Relaxed structures: Pnma LaLuO3(100) on P-4m2 Si3Ge(210) [diamond structure (310)]

1 cell of LaLuO3(100) on 1 of Si3Ge(210), with [001] along [001]; the film is strained by +4.3% and −4.9% in the plane and +0.9% along its normal. The learned potential PET-MAD placed the film on the substrate, for up to three pairs of terminations. DFT then relaxed up to 6 Å on each side of the interface, with the rest of the substrate held and the rest of the film rigid, and the same atoms of each slab alone.

The interface (13 Ge, 6 H, 14 La, 14 Lu, 42 O and 39 Si atoms), relaxed in r2SCAN+rVV10:
128
Lattice="5.496 0 0 0 8.6493 0 0 0 57.6" pbc="T T F"
H 2.479 3.709 6.679
H 4.026 5.462 7.111
H 1.049 2.549 7.649
H 0.542 6.645 7.566
Si 2.993 4.6 7.749
H 4.925 0.759 7.761
H 3.539 8.232 8.45
Ge 0.106 1.829 8.603
Si 1.391 6.06 8.645
Si 4.093 3.449 9.477
Si 2.689 7.753 9.572
Si 1.395 0.883 10.365
Ge 0 5.164 10.357
Si 2.749 2.6 11.217
Si 4.098 6.901 11.239
Ge 5.485 0.002 12.086
Si 1.411 4.33 12.091
Si 4.085 1.734 12.952
Si 2.752 6.053 12.965
Ge 0 3.46 13.819
Si 1.401 7.784 13.819
Si 2.748 0.865 14.684
Si 4.095 5.19 14.684
Si 1.401 2.595 15.549
Ge 0 6.919 15.549
Si 4.095 0 16.414
Si 2.748 4.325 16.414
Ge 0 1.73 17.279
Si 1.401 6.054 17.279
Si 4.095 3.46 18.144
Si 2.748 7.784 18.144
Si 1.401 0.865 19.009
Ge 0 5.19 19.009
Si 2.748 2.595 19.874
Si 4.095 6.919 19.874
Ge 0 0 20.739
Si 1.401 4.325 20.739
Si 4.095 1.73 21.604
Si 2.748 6.054 21.604
Ge 0 3.46 22.468
Si 1.401 7.784 22.468
Si 2.748 0.865 23.334
Si 4.095 5.19 23.334
Si 1.401 2.595 24.198
Ge 0 6.919 24.198
Si 2.727 4.329 25.043
Si 4.107 0.004 25.089
Si 1.395 6.061 25.928
Ge 0.039 1.74 25.969
Si 4.095 3.508 26.762
Si 2.783 7.724 26.812
Si 1.456 0.797 27.687
Ge 5.431 5.3 27.659
Si 2.795 2.594 28.526
Si 3.93 6.88 28.693
Si 1.004 3.929 29.28
Ge 0.018 8.58 29.398
Si 4.779 2.279 29.828
O 1.349 4.64 30.782
La 2.397 7.163 31.508
O 4.699 2.594 31.594
O 1.828 0.79 31.664
Lu 5.158 4.918 32.091
Lu 5.266 0.457 32.197
La 2.307 2.818 32.245
O 0.268 6.925 32.42
O 3.313 5.271 33.016
O 3.61 8.35 33.343
O 0.627 4.247 33.783
O 0.524 0.951 34.081
O 2.984 2.654 34.617
La 5.019 7.023 34.791
Lu 2.406 0.493 34.96
Lu 2.381 4.839 34.965
O 1.824 6.96 35.316
La 5.252 2.665 35.424
O 4.076 5.305 36.199
O 4.024 8.597 36.292
O 1.338 1.097 36.816
O 1.338 4.233 36.816
La 2.539 6.988 37.701
O 4.54 2.665 37.757
Lu 5.156 0.5 38.028
Lu 5.155 4.828 38.028
O 0.275 6.989 38.298
La 2.275 2.665 38.353
O 3.478 5.421 39.238
O 3.475 8.556 39.237
O 0.727 1.094 39.823
O 0.729 4.234 39.822
La 5.022 6.989 40.708
O 3.023 2.664 40.761
Lu 2.408 0.503 41.032
Lu 2.408 4.826 41.033
O 1.792 6.989 41.303
La 5.288 2.664 41.36
O 4.085 5.42 42.244
O 4.086 8.559 42.243
O 1.338 1.097 42.827
O 1.338 4.233 42.827
La 2.539 6.988 43.712
O 4.54 2.665 43.768
Lu 5.156 0.5 44.039
Lu 5.155 4.828 44.039
O 0.275 6.989 44.309
La 2.275 2.665 44.364
O 3.478 5.421 45.249
O 3.475 8.556 45.248
O 0.727 1.094 45.834
O 0.729 4.234 45.833
La 5.032 6.99 46.699
O 3.02 2.665 46.816
Lu 2.393 0.497 47.068
Lu 2.394 4.831 47.07
La 5.324 2.663 47.411
O 1.81 6.99 47.385
O 4.173 5.337 48.179
O 4.17 8.64 48.18
O 1.275 1.141 48.815
O 1.277 4.186 48.816
O 4.707 2.664 49.943
La 2.458 6.99 49.883
Lu 5.052 0.414 50.003
Lu 5.055 4.916 50.002
La 2.452 2.665 50.292
O 0.183 6.988 50.276
O 3.115 0.371 50.884
O 3.117 4.959 50.886

The strained slab of Pnma LaLuO3(100) alone (14 La, 14 Lu and 42 O atoms), relaxed in r2SCAN+rVV10:
70
Lattice="5.496 0 0 0 8.6493 0 0 0 33.6" pbc="T T F"
O 1.666 0.659 6.987
O 1.666 4.716 6.986
O 4.64 2.688 7.581
La 2.342 7.013 7.591
Lu 5.237 0.615 7.862
Lu 5.237 4.76 7.862
O 0.067 7.012 7.888
La 2.341 2.688 7.979
O 3.539 5.459 9.039
O 3.538 8.565 9.039
O 0.641 1.018 9.661
O 0.642 4.356 9.66
O 2.985 2.688 10.457
La 4.978 7.013 10.451
Lu 2.409 0.537 10.774
Lu 2.409 4.839 10.774
O 1.799 7.012 10.98
La 5.262 2.688 11.137
O 4.058 5.42 12.02
O 4.058 8.604 12.021
O 1.33 1.12 12.578
O 1.331 4.257 12.578
O 4.532 2.688 13.518
La 2.532 7.012 13.463
Lu 5.148 0.524 13.789
Lu 5.147 4.851 13.789
La 2.267 2.688 14.115
O 0.267 7.012 14.059
O 3.47 5.445 14.999
O 3.467 8.58 14.999
O 0.719 1.118 15.585
O 0.721 4.257 15.584
O 3.015 2.688 16.523
La 5.015 7.012 16.469
Lu 2.4 0.526 16.794
Lu 2.4 4.849 16.795
La 5.28 2.688 17.122
O 1.784 7.013 17.064
O 4.077 5.444 18.006
O 4.079 8.582 18.005
O 1.33 1.12 18.588
O 1.331 4.257 18.589
O 4.532 2.688 19.529
La 2.532 7.012 19.474
Lu 5.148 0.524 19.8
Lu 5.147 4.851 19.8
La 2.267 2.688 20.126
O 0.267 7.012 20.07
O 3.47 5.445 21.011
O 3.467 8.58 21.01
O 0.719 1.118 21.596
O 0.721 4.257 21.594
La 5.024 7.013 22.461
O 3.012 2.688 22.577
Lu 2.385 0.52 22.83
Lu 2.386 4.854 22.831
O 1.802 7.014 23.147
La 5.316 2.687 23.172
O 4.162 0.014 23.941
O 4.165 5.36 23.941
O 1.267 1.164 24.577
O 1.269 4.21 24.578
La 2.45 7.014 25.645
O 4.699 2.687 25.704
Lu 5.045 0.438 25.764
Lu 5.047 4.939 25.763
O 0.175 7.012 26.038
La 2.444 2.689 26.054
O 3.107 0.394 26.645
O 3.109 4.983 26.647
